Relaxed structures from a DFT study of these cases:
- an N vacancy with added F near the interface of Si3N4 on Si(001)
- an N vacancy near the interface of Si3N4 on Si(001)

They can include metastable forms and reference structures, such as a clean host or a free molecule. Learned potentials proposed many of the starting structures, and made any amorphous part.

A periodic cell (FH18N71Si163, charge +1, net moment 1 μB), relaxed in r2SCAN:
253
Lattice="11.5491 0 0 0 11.5491 0 0.5542 0.4135 28.1478" pbc="T T T"
N 6.848 3.525 0.022
N 11.39 5.018 0.076
Si 6.561 8.947 0.052
N 6.557 10.635 0.125
H 0.088 5.988 0.238
N 4.029 3.928 0.463
N 4.158 0.222 0.575
Si 9.712 0.449 0.798
Si 9.921 4.549 0.98
Si 9.713 8.455 0.982
Si 2.47 3.458 1.143
Si 5.633 3.796 1.212
Si 2.551 11.518 1.242
Si 2.815 7.727 1.325
Si 5.647 11.415 1.414
Si 5.209 7.833 1.55
Si 9.971 2.365 2.214
Si 2.124 5.666 2.338
Si 9.77 6.383 2.377
Si 5.885 5.807 2.505
Si 9.63 10.203 2.483
Si 5.995 1.919 2.575
Si 2.168 9.637 2.577
Si 2.269 1.807 2.704
Si 5.72 9.68 2.93
Si 8.04 2.169 3.718
Si 0.189 6.064 3.697
Si 0.206 2.155 3.783
Si 7.874 6.053 3.769
Si 0.103 9.891 3.763
Si 3.967 5.778 3.884
Si 7.827 9.854 3.953
Si 4.15 1.94 4.051
Si 3.844 9.741 4.22
Si 0.195 4.118 5.102
Si 7.938 4.086 5.111
Si 0.177 7.935 5.137
Si 0.175 0.233 5.185
Si 7.902 0.281 5.217
Si 7.861 7.892 5.237
Si 4.056 3.937 5.298
Si 3.959 7.707 5.316
Si 4.013 0.132 5.487
Si 9.842 4.07 6.503
Si 9.82 7.873 6.545
Si 9.822 0.196 6.586
Si 2.074 4.045 6.558
Si 6.032 4.046 6.555
Si 2.032 7.86 6.609
Si 5.942 7.853 6.596
Si 2.022 0.218 6.679
Si 6.023 0.204 6.673
Si 9.83 2.165 7.902
Si 9.834 5.959 7.919
Si 9.823 9.79 7.935
Si 2.054 2.168 7.978
Si 5.993 2.162 7.971
Si 2.073 5.946 7.955
Si 5.988 5.947 7.955
Si 2.082 9.786 7.964
Si 5.988 9.778 7.962
Si 4.026 2.172 9.284
Si 7.931 2.167 9.3
Si 11.702 2.169 9.338
Si 4.031 5.977 9.281
Si 7.918 5.963 9.297
Si 11.728 5.95 9.326
Si 4.037 9.801 9.291
Si 7.906 9.776 9.32
Si 11.731 9.772 9.338
Si 4.04 0.207 10.587
Si 7.921 0.214 10.6
Si 11.735 0.199 10.619
Si 4.027 4.086 10.67
Si 7.908 4.079 10.697
Si 11.734 4.079 10.729
Si 11.746 7.843 10.723
Si 4.045 7.878 10.683
Si 7.915 7.851 10.697
Si 2.126 0.23 11.947
Si 5.976 0.244 11.912
Si 5.949 4.091 12.028
Si 5.976 7.859 12.05
Si 9.828 11.707 11.972
Si 2.134 4.105 12.075
Si 9.819 4.09 12.081
Si 9.821 7.843 12.087
Si 2.137 7.873 12.091
Si 6.062 9.879 13.244
Si 2.173 2.134 13.339
Si 5.92 2.139 13.318
Si 9.84 2.091 13.284
Si 2.103 9.886 13.321
Si 9.844 9.803 13.37
Si 5.94 5.951 13.496
Si 9.791 5.966 13.539
Si 2.161 5.97 13.555
Si 7.889 2.014 14.549
Si 4.12 9.996 14.491
Si 11.776 2.063 14.612
Si 7.917 9.776 14.7
Si 11.756 9.86 14.744
Si 4.043 2.204 14.783
Si 7.83 5.877 14.904
Si 11.753 6.03 14.893
Si 4.084 6.014 15.014
Si 11.639 3.92 16.018
Si 4.152 8.25 15.961
Si 7.961 11.742 15.993
Si 4.14 11.768 16.024
Si 11.71 0.259 16.101
Si 7.875 3.761 16.056
Si 7.789 7.886 16.144
Si 11.847 8.018 16.225
Si 4.128 3.954 16.455
H 9.625 9.799 17.172
Si 9.788 3.188 17.29
Si 9.756 8.306 17.304
Si 2.177 11.642 17.293
Si 9.782 0.729 17.426
Si 1.914 4.036 17.433
Si 2.366 8.626 17.384
Si 6.093 11.697 17.383
Si 5.924 8.537 17.471
Si 6.205 3.234 17.653
N 6.094 10.137 18.187
F 2.334 1.404 18.28
N 2.118 10.191 18.253
N 6.276 1.566 18.448
N 2.758 7.365 18.523
N 5.646 7.372 18.732
N 9.763 4.039 18.855
H 6.403 6.707 18.862
H 11.592 7.156 18.886
H 6.824 10.083 18.913
N 6.643 4.336 18.962
N 1.333 4.473 18.983
N 4.006 5.08 19.438
Si 4.18 6.817 19.407
Si 1.351 7.328 19.543
N 11.074 9.892 19.504
Si 9.789 8.665 19.612
Si 9.826 11.122 19.58
Si 8.21 4.067 19.701
Si 11.275 4.17 19.741
Si 1.204 10.159 19.785
N 8.634 9.954 20.073
Si 6.402 1.674 20.223
Si 5.356 4.277 20.198
Si 2.482 4.899 20.301
Si 11.875 1.094 20.371
N 1.648 8.731 20.514
N 7.803 2.619 20.639
N 11.871 2.773 20.582
N 5.087 2.682 20.704
N 1.737 6.332 20.826
N 10.302 0.574 20.866
H 3.988 10.279 20.872
N 1.496 11.472 20.925
N 9.29 7.711 20.99
H 9.696 1.345 21.149
N 8.39 5.039 21.113
H 6.084 8.633 21.059
N 10.964 5.019 21.244
N 4.149 7.156 21.18
N 5.984 0.531 21.496
Si 2.578 7.739 21.531
H 6.509 5.776 21.604
Si 8.311 9.148 21.609
N 5.771 5.084 21.667
Si 9.612 6.123 21.698
N 3.078 4.347 21.82
N 6.587 9.166 21.769
N 3.973 10.378 21.889
Si 11.218 3.458 22.033
Si 8.255 3.593 22.032
Si 4.877 1.763 22.162
Si 4.282 5.696 22.224
Si 5.689 10.543 22.304
Si 2.643 11.44 22.29
N 3.166 1.542 22.374
N 9.747 2.806 22.425
H 11.582 8.773 22.513
Si 2.503 3.07 22.844
H 11.005 11.478 22.824
N 11.302 7.954 23.042
N 2.406 8.079 23.117
N 0.808 2.989 23.179
N 8.953 9.507 23.225
N 9.307 6.383 23.431
N 7.947 3.796 23.743
N 5.435 2.013 23.813
Si 9.818 8.063 23.84
N 10.89 11.476 23.838
N 8.214 0.926 23.857
Si 9.072 2.407 23.94
N 4.215 5.931 23.919
Si 1.1 7.412 23.929
N 2.11 10.816 23.86
N 6.044 10.803 24.008
N 1.357 5.767 24.066
Si 9.221 11.056 24.182
H 4.442 7.902 24.251
Si 6.58 0.861 24.449
N 3.07 3.509 24.375
Si 2.668 9.219 24.352
H 0.595 5.257 24.507
Si 8.387 5.313 24.499
Si 2.818 5.186 24.744
N 4.303 8.798 24.708
Si 11.973 2.72 24.826
Si 0.792 11.513 24.802
N 7.042 6.296 24.89
Si 5.496 5.626 25.024
N 10.268 2.494 25.082
Si 4.46 2.777 25.07
N 1.397 8.398 25.336
Si 5.558 9.75 25.301
N 1.283 1.47 25.534
N 10.094 8.382 25.561
N 5.23 4.124 25.787
N 11.95 4.072 25.877
N 8.799 10.82 25.856
N 9.117 4.871 26.023
N 6.573 0.997 26.188
N 11.894 10.686 26.172
N 3.918 1.714 26.312
Si 10.314 3.712 26.256
N 6.979 8.828 26.289
Si 11.663 9.01 26.281
Si 8.816 9.211 26.362
N 2.806 5.328 26.48
Si 6.764 7.066 26.453
N 4.745 10.566 26.529
N 5.189 6.503 26.57
Si 2.299 1.704 26.942
Si 5.033 0.622 27.003
H 4.042 10.023 27.013
Si 8.002 11.929 27.032
Si 1.409 4.562 27.148
Si 4.433 5.05 27.07
H 10.293 3.252 27.642
Si 8.58 5.074 27.69
N 7.789 6.574 27.694
Si 12.002 11.055 27.846
N 9.042 1.322 27.89
N 2.049 3.173 27.933
H 2.992 8.33 28.041
N 11.607 9.22 28.048
N 2.037 11.874 28.002
H 7.74 2.97 28.115
H 8.379 7.305 28.082
N 8.842 8.993 28.071

A periodic cell (FH18N71Si163, charge +1, net moment 1 μB), relaxed in r2SCAN:
253
Lattice="11.5491 0 0 0 11.5491 0 0.5542 0.4135 28.1478" pbc="T T T"
N 6.864 3.521 0.036
Si 6.573 8.942 0.045
N 11.409 5.029 0.106
H 0.074 6.009 0.247
N 6.585 10.631 0.153
N 4.042 3.953 0.469
N 4.171 0.228 0.59
Si 9.725 0.438 0.821
Si 9.929 4.543 0.977
Si 9.725 8.445 0.975
Si 2.485 3.474 1.143
Si 5.643 3.798 1.216
Si 2.819 7.727 1.323
Si 2.565 11.528 1.252
Si 5.659 11.409 1.424
Si 5.215 7.829 1.544
Si 9.972 2.361 2.232
Si 2.126 5.671 2.348
Si 9.765 6.374 2.388
Si 5.887 5.806 2.513
Si 9.628 10.179 2.499
Si 5.998 1.918 2.583
Si 2.166 9.633 2.58
Si 2.276 1.821 2.71
Si 5.716 9.664 2.938
Si 8.039 2.163 3.73
Si 0.185 6.051 3.702
Si 0.212 2.151 3.791
Si 7.872 6.045 3.778
Si 0.1 9.877 3.765
Si 3.967 5.771 3.89
Si 7.819 9.842 3.961
Si 4.152 1.936 4.058
Si 3.836 9.732 4.222
Si 0.186 4.111 5.118
Si 7.93 4.078 5.125
Si 0.168 7.923 5.147
Si 0.171 0.222 5.185
Si 7.897 0.269 5.221
Si 4.049 3.929 5.308
Si 3.955 7.694 5.324
Si 7.854 7.881 5.252
Si 4.004 0.119 5.487
Si 9.832 4.06 6.518
Si 9.816 0.179 6.582
Si 2.067 4.033 6.569
Si 6.023 4.032 6.565
Si 2.023 7.85 6.616
Si 5.932 7.841 6.605
Si 9.81 7.861 6.557
Si 2.013 0.201 6.678
Si 6.011 0.183 6.667
Si 9.819 2.141 7.9
Si 9.815 5.949 7.938
Si 9.815 9.783 7.94
Si 2.04 2.146 7.977
Si 5.973 2.134 7.965
Si 2.062 5.934 7.966
Si 5.969 5.932 7.964
Si 2.073 9.775 7.971
Si 5.974 9.766 7.967
Si 4.009 2.142 9.279
Si 7.912 2.128 9.281
Si 11.688 2.144 9.334
Si 11.713 5.938 9.337
Si 4.016 5.961 9.295
Si 7.891 5.951 9.312
Si 4.023 9.785 9.298
Si 7.893 9.765 9.318
Si 11.718 9.759 9.344
Si 4.018 0.188 10.598
Si 7.897 0.192 10.608
Si 11.723 0.184 10.628
Si 4.007 4.049 10.66
Si 7.879 4.028 10.667
Si 11.718 4.05 10.721
Si 11.731 7.836 10.731
Si 4.025 7.867 10.691
Si 7.884 7.855 10.702
Si 5.95 0.232 11.927
Si 2.106 0.211 11.967
Si 5.935 4.032 12.006
Si 9.781 4.037 12.043
Si 9.807 11.684 11.974
Si 2.119 4.064 12.065
Si 9.793 7.82 12.081
Si 2.121 7.86 12.104
Si 5.948 7.872 12.066
Si 9.821 2.063 13.289
Si 2.065 9.871 13.349
Si 5.985 9.897 13.296
Si 2.157 2.111 13.362
Si 5.884 2.107 13.355
Si 5.953 5.907 13.419
Si 9.811 9.78 13.366
Si 2.148 5.933 13.524
Si 9.753 5.906 13.477
Si 7.871 1.991 14.567
Si 11.754 2.041 14.629
Si 4.04 10.056 14.593
Si 7.879 9.772 14.698
Si 4.007 2.207 14.845
Si 11.697 5.898 14.805
Si 11.708 9.81 14.762
Si 7.809 5.833 14.866
Si 4.131 5.953 14.908
Si 4.213 8.144 15.835
Si 11.698 3.888 16.046
Si 7.922 11.722 16.02
Si 7.888 3.744 16.07
Si 11.767 7.843 16.103
Si 7.762 7.851 16.087
Si 11.649 11.78 16.101
Si 3.996 0.28 16.202
Si 4.119 4.037 16.429
Si 2.347 8.284 17.117
H 9.616 9.709 17.092
Si 9.821 3.172 17.283
Si 9.715 8.219 17.269
Si 9.747 0.718 17.45
Si 5.908 8.511 17.423
Si 6.033 11.704 17.401
Si 1.971 3.87 17.53
Si 1.974 11.538 17.513
Si 6.189 3.26 17.654
N 1.979 9.815 17.788
F 2.226 2.318 17.999
N 6.049 10.112 18.158
N 6.242 1.577 18.456
N 2.76 7.266 18.462
N 5.659 7.342 18.677
H 6.389 6.637 18.751
N 9.818 3.993 18.86
H 11.621 7.218 18.855
H 6.739 10.049 18.918
N 6.673 4.348 18.972
N 1.335 4.58 19.006
N 1.47 11.72 19.246
N 11.039 9.741 19.346
Si 1.173 10.011 19.304
Si 4.191 6.819 19.37
N 4.025 5.097 19.479
Si 1.383 7.354 19.509
Si 9.718 8.615 19.581
Si 9.955 11.079 19.613
Si 8.254 4.036 19.68
Si 11.357 4.1 19.741
N 8.69 9.987 20.131
Si 6.417 1.692 20.223
Si 5.395 4.331 20.228
Si 2.464 4.987 20.319
N 1.739 8.868 20.386
Si 0.792 0.958 20.632
N 7.858 2.574 20.599
N 0.44 2.68 20.586
N 5.151 2.743 20.747
N 10.697 0.391 20.871
N 1.743 6.451 20.857
H 3.882 10.425 20.878
N 9.252 7.681 20.989
N 8.437 4.98 21.111
N 4.169 7.246 21.142
H 6.018 8.604 21.149
H 10.138 1.143 21.292
N 11.008 4.949 21.251
N 5.995 0.571 21.517
Si 2.609 7.885 21.472
H 6.556 5.83 21.642
Si 8.289 9.155 21.623
N 5.788 5.173 21.685
Si 9.64 6.082 21.687
N 3.086 4.458 21.845
N 6.551 9.218 21.767
N 3.885 10.514 21.896
Si 11.274 3.377 22.004
Si 8.343 3.514 21.994
Si 4.934 1.83 22.194
Si 4.291 5.795 22.214
Si 5.635 10.596 22.299
N 3.236 1.666 22.411
N 9.809 2.672 22.393
Si 2.552 11.62 22.366
H 11.549 8.805 22.478
Si 2.543 3.174 22.857
H 11.04 11.422 22.859
N 11.3 7.98 23.013
N 2.398 8.194 23.068
N 0.854 3.024 23.198
N 8.94 9.496 23.244
N 9.338 6.368 23.426
N 8.036 3.773 23.703
Si 9.825 8.055 23.831
N 8.232 0.917 23.887
N 5.48 2.06 23.852
Si 9.129 2.376 23.93
N 4.228 6.003 23.927
Si 1.121 7.473 23.881
N 2.132 10.905 23.943
N 10.893 11.46 23.87
N 6.023 10.841 24.014
N 1.387 5.833 24.065
Si 9.225 11.041 24.198
H 4.417 7.921 24.278
Si 2.673 9.292 24.34
N 3.089 3.573 24.409
Si 6.597 0.88 24.47
H 0.604 5.323 24.464
Si 8.412 5.295 24.478
N 4.296 8.834 24.708
Si 12.018 2.766 24.834
Si 2.835 5.254 24.759
N 7.071 6.288 24.887
Si 0.782 11.548 24.85
Si 5.509 5.658 25.018
N 10.314 2.509 25.078
Si 4.477 2.815 25.088
N 1.403 8.447 25.306
Si 5.556 9.775 25.297
N 1.281 1.505 25.577
N 10.111 8.382 25.558
N 5.247 4.162 25.802
N 11.966 4.119 25.883
N 8.812 10.818 25.877
N 9.119 4.859 26.021
N 6.593 1.002 26.216
N 11.882 10.708 26.211
N 3.935 1.739 26.329
Si 10.336 3.723 26.252
N 6.998 8.833 26.294
Si 11.675 9.023 26.275
Si 6.794 7.071 26.445
Si 8.833 9.205 26.362
N 2.821 5.38 26.502
N 5.212 6.54 26.571
N 4.772 10.574 26.557
Si 5.046 0.638 27.012
Si 2.313 1.727 26.957
H 4.044 10.041 27.013
Si 8.02 11.924 27.046
Si 4.451 5.091 27.075
Si 1.427 4.596 27.154
H 10.314 3.257 27.64
Si 8.588 5.068 27.682
N 7.804 6.57 27.698
N 9.065 1.314 27.909
N 2.066 3.202 27.939
Si 12.02 11.051 27.877
H 2.993 8.319 28.04
N 2.049 11.894 28.02
H 7.748 2.965 28.121
H 8.397 7.296 28.09
N 8.857 8.985 28.075
N 11.63 9.206 28.058

A periodic cell (FH18N71Si163), relaxed in r2SCAN:
253
Lattice="11.5491 0 0 0 11.5491 0 0.5542 0.4135 28.1478" pbc="T T T"
N 6.848 3.524 0.027
Si 6.56 8.945 0.046
N 11.39 5.017 0.078
N 6.56 10.633 0.129
H 0.084 5.989 0.235
N 4.027 3.928 0.463
N 4.157 0.225 0.576
Si 9.712 0.451 0.796
Si 9.919 4.55 0.978
Si 9.713 8.457 0.979
Si 2.467 3.458 1.139
Si 5.629 3.796 1.212
Si 2.55 11.518 1.239
Si 2.816 7.726 1.326
Si 5.647 11.414 1.412
Si 5.21 7.834 1.549
Si 9.968 2.366 2.214
Si 2.124 5.666 2.34
Si 9.769 6.384 2.377
Si 5.883 5.807 2.506
Si 9.629 10.203 2.484
Si 5.992 1.918 2.575
Si 2.168 9.638 2.578
Si 2.268 1.807 2.703
Si 5.718 9.68 2.931
Si 8.038 2.169 3.72
Si 0.188 6.064 3.699
Si 0.204 2.155 3.784
Si 7.873 6.053 3.769
Si 0.102 9.89 3.764
Si 3.966 5.779 3.886
Si 7.826 9.854 3.954
Si 4.147 1.94 4.052
Si 3.844 9.741 4.222
Si 0.194 4.117 5.104
Si 7.936 4.085 5.113
Si 0.176 7.935 5.14
Si 0.174 0.233 5.187
Si 7.9 0.28 5.22
Si 7.86 7.892 5.239
Si 4.055 3.937 5.3
Si 3.958 7.707 5.32
Si 4.011 0.133 5.489
Si 9.841 4.069 6.506
Si 9.819 7.872 6.549
Si 9.82 0.195 6.589
Si 2.073 4.044 6.562
Si 6.03 4.045 6.558
Si 2.031 7.859 6.614
Si 5.942 7.852 6.6
Si 2.021 0.217 6.683
Si 6.02 0.203 6.676
Si 9.83 2.164 7.906
Si 9.834 5.958 7.923
Si 9.823 9.789 7.939
Si 2.053 2.167 7.983
Si 5.992 2.161 7.975
Si 2.072 5.945 7.961
Si 5.988 5.946 7.959
Si 2.081 9.785 7.97
Si 5.986 9.778 7.967
Si 4.024 2.172 9.289
Si 7.93 2.166 9.304
Si 11.701 2.167 9.344
Si 11.726 5.948 9.333
Si 4.03 5.976 9.287
Si 7.918 5.961 9.302
Si 4.035 9.8 9.297
Si 7.905 9.775 9.324
Si 11.73 9.771 9.345
Si 4.038 0.208 10.594
Si 7.921 0.212 10.605
Si 11.734 0.198 10.627
Si 4.026 4.085 10.677
Si 7.909 4.076 10.704
Si 11.733 4.077 10.737
Si 11.744 7.842 10.731
Si 4.042 7.877 10.69
Si 7.914 7.85 10.699
Si 5.975 0.243 11.917
Si 2.125 0.231 11.956
Si 5.95 4.088 12.035
Si 9.827 11.706 11.981
Si 2.134 4.104 12.084
Si 9.819 4.086 12.09
Si 9.817 7.845 12.093
Si 2.135 7.871 12.1
Si 5.977 7.855 12.052
Si 6.066 9.875 13.245
Si 5.922 2.136 13.327
Si 9.841 2.087 13.298
Si 2.102 9.885 13.329
Si 2.175 2.135 13.35
Si 9.845 9.804 13.382
Si 5.938 5.948 13.501
Si 9.791 5.968 13.543
Si 2.158 5.969 13.567
Si 4.125 9.991 14.491
Si 7.888 2.004 14.562
Si 11.779 2.061 14.626
Si 7.915 9.784 14.707
Si 4.047 2.194 14.793
Si 11.759 9.877 14.757
Si 7.829 5.872 14.908
Si 11.746 6.029 14.905
Si 4.085 6.003 15.025
Si 11.639 3.922 16.027
Si 4.149 8.246 15.962
Si 7.982 11.742 16.016
Si 4.131 11.754 16.027
Si 11.727 0.272 16.131
Si 7.877 3.755 16.065
Si 7.789 7.885 16.141
Si 11.845 8.024 16.23
Si 4.117 3.946 16.463
H 9.611 9.792 17.174
Si 9.792 3.177 17.297
Si 9.752 8.301 17.311
Si 2.183 11.666 17.336
Si 1.906 4.025 17.441
Si 2.369 8.637 17.389
Si 6.093 11.695 17.376
Si 9.818 0.725 17.462
Si 5.924 8.535 17.469
Si 6.197 3.231 17.653
N 6.099 10.134 18.184
F 2.529 1.418 18.279
N 2.129 10.19 18.255
N 6.27 1.565 18.447
N 2.756 7.371 18.524
N 5.642 7.367 18.728
N 9.754 4.048 18.853
H 6.394 6.695 18.851
H 11.591 7.161 18.886
H 6.836 10.082 18.904
N 6.634 4.336 18.964
N 1.323 4.494 18.986
N 3.998 5.085 19.444
Si 4.173 6.82 19.406
Si 1.346 7.348 19.548
N 11.07 9.856 19.506
Si 9.781 8.659 19.621
Si 9.851 11.121 19.6
Si 8.205 4.067 19.699
Si 11.272 4.167 19.741
Si 1.194 10.199 19.782
N 8.634 9.951 20.086
Si 11.886 1.084 20.191
Si 6.399 1.673 20.221
Si 5.347 4.277 20.199
Si 2.464 4.911 20.302
N 1.652 8.753 20.509
N 7.796 2.62 20.638
N 11.855 2.768 20.569
N 5.083 2.682 20.706
N 1.733 6.35 20.831
N 10.337 0.559 20.883
H 3.974 10.262 20.889
N 1.504 11.482 20.935
N 9.28 7.701 21.001
N 8.382 5.035 21.117
H 6.074 8.622 21.082
H 9.731 1.314 21.196
N 10.959 5.013 21.25
N 4.148 7.165 21.181
N 5.982 0.532 21.5
Si 2.576 7.762 21.525
H 6.505 5.771 21.606
Si 8.307 9.146 21.61
N 5.761 5.085 21.67
Si 9.611 6.112 21.697
N 3.067 4.356 21.821
N 6.581 9.163 21.782
N 3.97 10.378 21.905
Si 11.218 3.429 22.015
Si 8.254 3.586 22.029
Si 4.872 1.762 22.161
Si 4.272 5.703 22.219
Si 5.683 10.544 22.304
Si 2.625 11.444 22.28
N 3.168 1.546 22.386
N 9.742 2.8 22.431
H 11.576 8.77 22.496
Si 2.496 3.07 22.837
H 10.994 11.527 22.814
N 11.302 7.963 23.046
N 2.408 8.087 23.119
N 0.804 2.991 23.181
N 8.946 9.504 23.234
N 9.309 6.38 23.436
N 7.944 3.795 23.746
N 5.436 2.015 23.816
Si 9.816 8.062 23.836
N 10.888 11.483 23.834
N 8.212 0.925 23.864
Si 9.069 2.407 23.941
N 4.211 5.934 23.92
Si 1.102 7.42 23.925
N 2.114 10.823 23.874
N 6.041 10.805 24.012
N 1.356 5.774 24.066
Si 9.224 11.055 24.177
H 4.437 7.905 24.256
Si 6.578 0.862 24.449
N 3.065 3.511 24.374
Si 2.667 9.229 24.35
H 0.585 5.258 24.477
Si 8.386 5.312 24.496
Si 2.814 5.187 24.74
N 4.299 8.798 24.72
Si 11.969 2.721 24.822
Si 0.789 11.514 24.796
N 7.04 6.294 24.892
Si 5.492 5.626 25.02
N 10.264 2.494 25.087
Si 4.455 2.779 25.064
N 1.398 8.4 25.339
Si 5.554 9.754 25.3
N 1.275 1.472 25.539
N 10.094 8.378 25.563
N 5.226 4.123 25.787
N 11.947 4.073 25.876
N 8.801 10.82 25.858
N 9.114 4.872 26.026
N 6.572 0.998 26.192
N 11.886 10.688 26.17
N 3.915 1.716 26.312
Si 10.313 3.715 26.255
N 6.979 8.827 26.293
Si 11.661 9.011 26.276
Si 8.818 9.21 26.359
N 2.804 5.328 26.48
Si 6.762 7.064 26.452
N 4.751 10.566 26.537
N 5.188 6.503 26.572
Si 2.295 1.705 26.937
Si 5.032 0.626 27.002
H 4.033 10.029 27.006
Si 8.002 11.928 27.03
Si 1.407 4.563 27.144
Si 4.431 5.049 27.066
H 10.296 3.26 27.644
Si 8.577 5.074 27.69
N 7.784 6.573 27.699
Si 11.999 11.055 27.841
N 9.037 1.323 27.894
N 2.046 3.174 27.933
H 2.991 8.328 28.044
N 11.607 9.222 28.047
N 2.035 11.875 28.001
H 7.738 2.969 28.116
H 8.379 7.304 28.078
N 8.841 8.99 28.071
